Relaxed structures from a DFT study of AlI3 adsorbed on α-cristobalite SiO2(101) with 4.9 single silanols per nm²

They can include metastable forms and reference structures, such as a clean host or a free molecule. Learned potentials proposed many of the starting structures, and made any amorphous part.

A slab (AlH16I3O64Si32), relaxed in r2SCAN+rVV10 with the first 40 atoms held:
116
Lattice="12.8567 0 0 -2.0524 12.6918 0 0 0 29" pbc="T T F"
H 7.08 2.814 5
H 3.353 5.987 5
H -0.375 9.16 5
H 8.755 12.333 5
H 1.73 0.184 5.474
H 10.859 3.357 5.474
H 7.132 6.53 5.474
H 3.405 9.703 5.474
O 5.86 1.102 6.332
O 2.133 4.275 6.332
O 11.262 7.448 6.332
O 7.535 10.621 6.332
Si 6.589 2.542 6.355
Si 2.862 5.715 6.355
Si -0.866 8.888 6.355
Si 8.264 12.061 6.355
Si 2.254 0.294 6.843
O 9.267 0.518 6.773
Si 11.383 3.467 6.843
O 5.539 3.691 6.773
Si 7.656 6.64 6.843
O 1.812 6.864 6.773
Si 3.929 9.813 6.843
O 10.941 10.037 6.773
O 0 2.816 6.898
O 9.129 5.989 6.898
O 5.402 9.162 6.898
O 1.675 12.335 6.898
Si 5.232 0.017 7.345
O 2.383 1.84 7.29
Si 1.505 3.19 7.345
O 11.512 5.013 7.29
Si 10.634 6.363 7.345
O 7.785 8.186 7.29
Si 6.907 9.536 7.345
O 4.058 11.358 7.29
O 7.806 2.577 7.414
O 4.078 5.75 7.414
O 0.351 8.923 7.414
O 9.48 12.096 7.414
Si 9.104 1.719 7.847
Si 10.774 11.238 7.848
O 10.409 2.672 7.863
Si 5.379 4.891 7.852
O 6.68 5.848 7.865
Si 1.649 8.068 7.86
O 2.955 9.018 7.863
O -0.773 12.188 7.867
O 5.328 0.653 8.817
O 1.519 3.795 8.846
O 10.676 7.008 8.82
O 6.895 10.159 8.837
O 8.888 1.139 9.334
O 5.198 4.3 9.349
O 10.534 10.668 9.339
O 1.448 7.549 9.379
Si 4.67 0.348 10.242
O 9.244 5.31 10.207
O 1.844 11.619 10.188
O 0.072 2.134 10.287
Si 0.875 3.536 10.303
Si 10.018 6.731 10.262
O 5.539 8.49 10.343
Si 6.298 9.92 10.32
O 3.586 1.524 10.523
O 8.99 7.921 10.615
O -0.092 4.76 10.69
O 5.286 11.116 10.711
Si 9.416 1.335 10.85
Si 5.713 4.493 10.875
Si 1.946 7.714 10.916
Si 11.062 10.83 10.856
O 10.867 0.651 11.017
O -0.307 10.209 10.963
O 7.19 3.893 11.093
O 3.414 7.085 11.085
O 9.589 2.899 11.22
Si 8.741 4.266 11.346
O 5.769 6.042 11.288
Si 1.204 10.642 11.307
O -1.662 12.382 11.296
O 5.777 0.407 11.405
Si 12.386 1.059 11.376
O 2.078 3.487 11.402
O 11.177 6.736 11.385
Si 4.952 7.433 11.431
O 2.035 9.267 11.388
O 7.506 9.951 11.392
Si 3.425 2.663 11.641
O 8.362 0.62 11.833
O 4.686 3.632 11.809
Si -0.355 5.912 11.803
Si 8.786 9.043 11.769
O 10.083 10.014 11.845
Si 5.069 12.274 11.825
O 0.913 6.911 11.864
O 1.281 11.572 12.666
H 3.269 0.736 12.843
O 12.561 1.766 12.822
O 8.952 4.95 12.808
O 5.04 8.014 12.931
O 3.265 1.71 13.04
H 9.833 4.863 13.196
O -0.728 5.275 13.246
O 8.459 8.338 13.191
H 8.731 7.422 13.314
H 5.888 8.298 13.285
O 4.881 11.576 13.262
H 0.931 11.236 13.5
H -0.074 1.236 13.599
H -0.072 4.732 13.701
H 4.549 12.113 13.991
Al 3.222 2.03 14.871
I 2.467 4.409 15.033
I 1.545 0.272 15.609
I 5.563 1.548 15.635

A slab (AlH16I3O64Si32), relaxed in r2SCAN+rVV10 with the first 40 atoms held:
116
Lattice="12.8567 0 0 -2.0524 12.6918 0 0 0 29" pbc="T T F"
H 7.08 2.814 5
H 3.353 5.987 5
H -0.375 9.16 5
H 8.755 12.333 5
H 1.73 0.184 5.474
H 10.859 3.357 5.474
H 7.132 6.53 5.474
H 3.405 9.703 5.474
O 5.86 1.102 6.332
O 2.133 4.275 6.332
O 11.262 7.448 6.332
O 7.535 10.621 6.332
Si 6.589 2.542 6.355
Si 2.862 5.715 6.355
Si -0.866 8.888 6.355
Si 8.264 12.061 6.355
Si 2.254 0.294 6.843
O 9.267 0.518 6.773
Si 11.383 3.467 6.843
O 5.539 3.691 6.773
Si 7.656 6.64 6.843
O 1.812 6.864 6.773
Si 3.929 9.813 6.843
O 10.941 10.037 6.773
O 0 2.816 6.898
O 9.129 5.989 6.898
O 5.402 9.162 6.898
O 1.675 12.335 6.898
Si 5.232 0.017 7.345
O 2.383 1.84 7.29
Si 1.505 3.19 7.345
O 11.512 5.013 7.29
Si 10.634 6.363 7.345
O 7.785 8.186 7.29
Si 6.907 9.536 7.345
O 4.058 11.358 7.29
O 7.806 2.577 7.414
O 4.078 5.75 7.414
O 0.351 8.923 7.414
O 9.48 12.096 7.414
Si 10.775 11.237 7.843
Si 9.11 1.72 7.852
O 10.41 2.678 7.863
Si 5.376 4.888 7.864
O 6.68 5.842 7.865
Si 1.651 8.068 7.857
O 2.955 9.019 7.863
O -0.777 12.192 7.867
O 5.301 0.658 8.82
O 1.49 3.857 8.815
O 10.647 6.998 8.823
O 6.915 10.165 8.829
O 10.534 10.654 9.328
O 8.971 1.137 9.353
O 5.172 4.317 9.368
O 1.456 7.539 9.371
O 1.813 11.629 10.172
Si 4.65 0.354 10.257
O 0.11 2.172 10.261
Si 0.857 3.618 10.271
O 9.194 5.34 10.26
Si 9.983 6.754 10.27
O 5.562 8.449 10.289
Si 6.286 9.901 10.291
O 3.585 1.535 10.573
O 8.972 7.965 10.604
O 5.242 11.082 10.645
O -0.155 4.793 10.685
Si 11.07 10.818 10.841
Si 9.419 1.356 10.894
Si 5.659 4.468 10.914
Si 1.945 7.726 10.908
O -0.311 10.189 10.973
O 7.146 3.884 11.109
O 3.416 7.111 11.103
O 10.906 0.76 11.188
O -1.625 12.393 11.216
Si 12.469 1.074 11.326
O 9.541 2.92 11.267
O 2.07 3.596 11.337
Si 1.2 10.649 11.306
O 5.781 0.368 11.402
Si 8.684 4.287 11.391
O 5.73 6.018 11.351
O 11.155 6.79 11.376
Si 4.961 7.438 11.416
O 2.05 9.281 11.358
O 7.471 9.972 11.388
Si 3.334 2.672 11.684
O 8.367 0.568 11.814
O 4.642 3.595 11.848
Si -0.385 5.959 11.807
O 0.903 6.932 11.849
Si 8.763 9.081 11.763
O 10.057 10.059 11.837
Si 5.071 12.224 11.794
O 1.314 11.551 12.658
O -0.031 1.718 12.842
O 8.877 4.958 12.856
O 5.113 8.136 12.875
H 3.098 0.839 13.002
O 2.796 1.774 13.008
O -0.762 5.343 13.246
O 8.411 8.378 13.181
H 9.691 4.763 13.337
H 5.998 8.162 13.262
H 4.655 10.668 13.349
O 4.958 11.576 13.262
H 12.016 1.918 13.417
H 8.839 7.546 13.405
H 0.903 11.306 13.502
H -0.069 5.064 13.865
Al 1.231 2.04 14.297
I 2.237 4.332 14.85
I -0.232 12.579 15.527
I 11.676 2.501 15.561
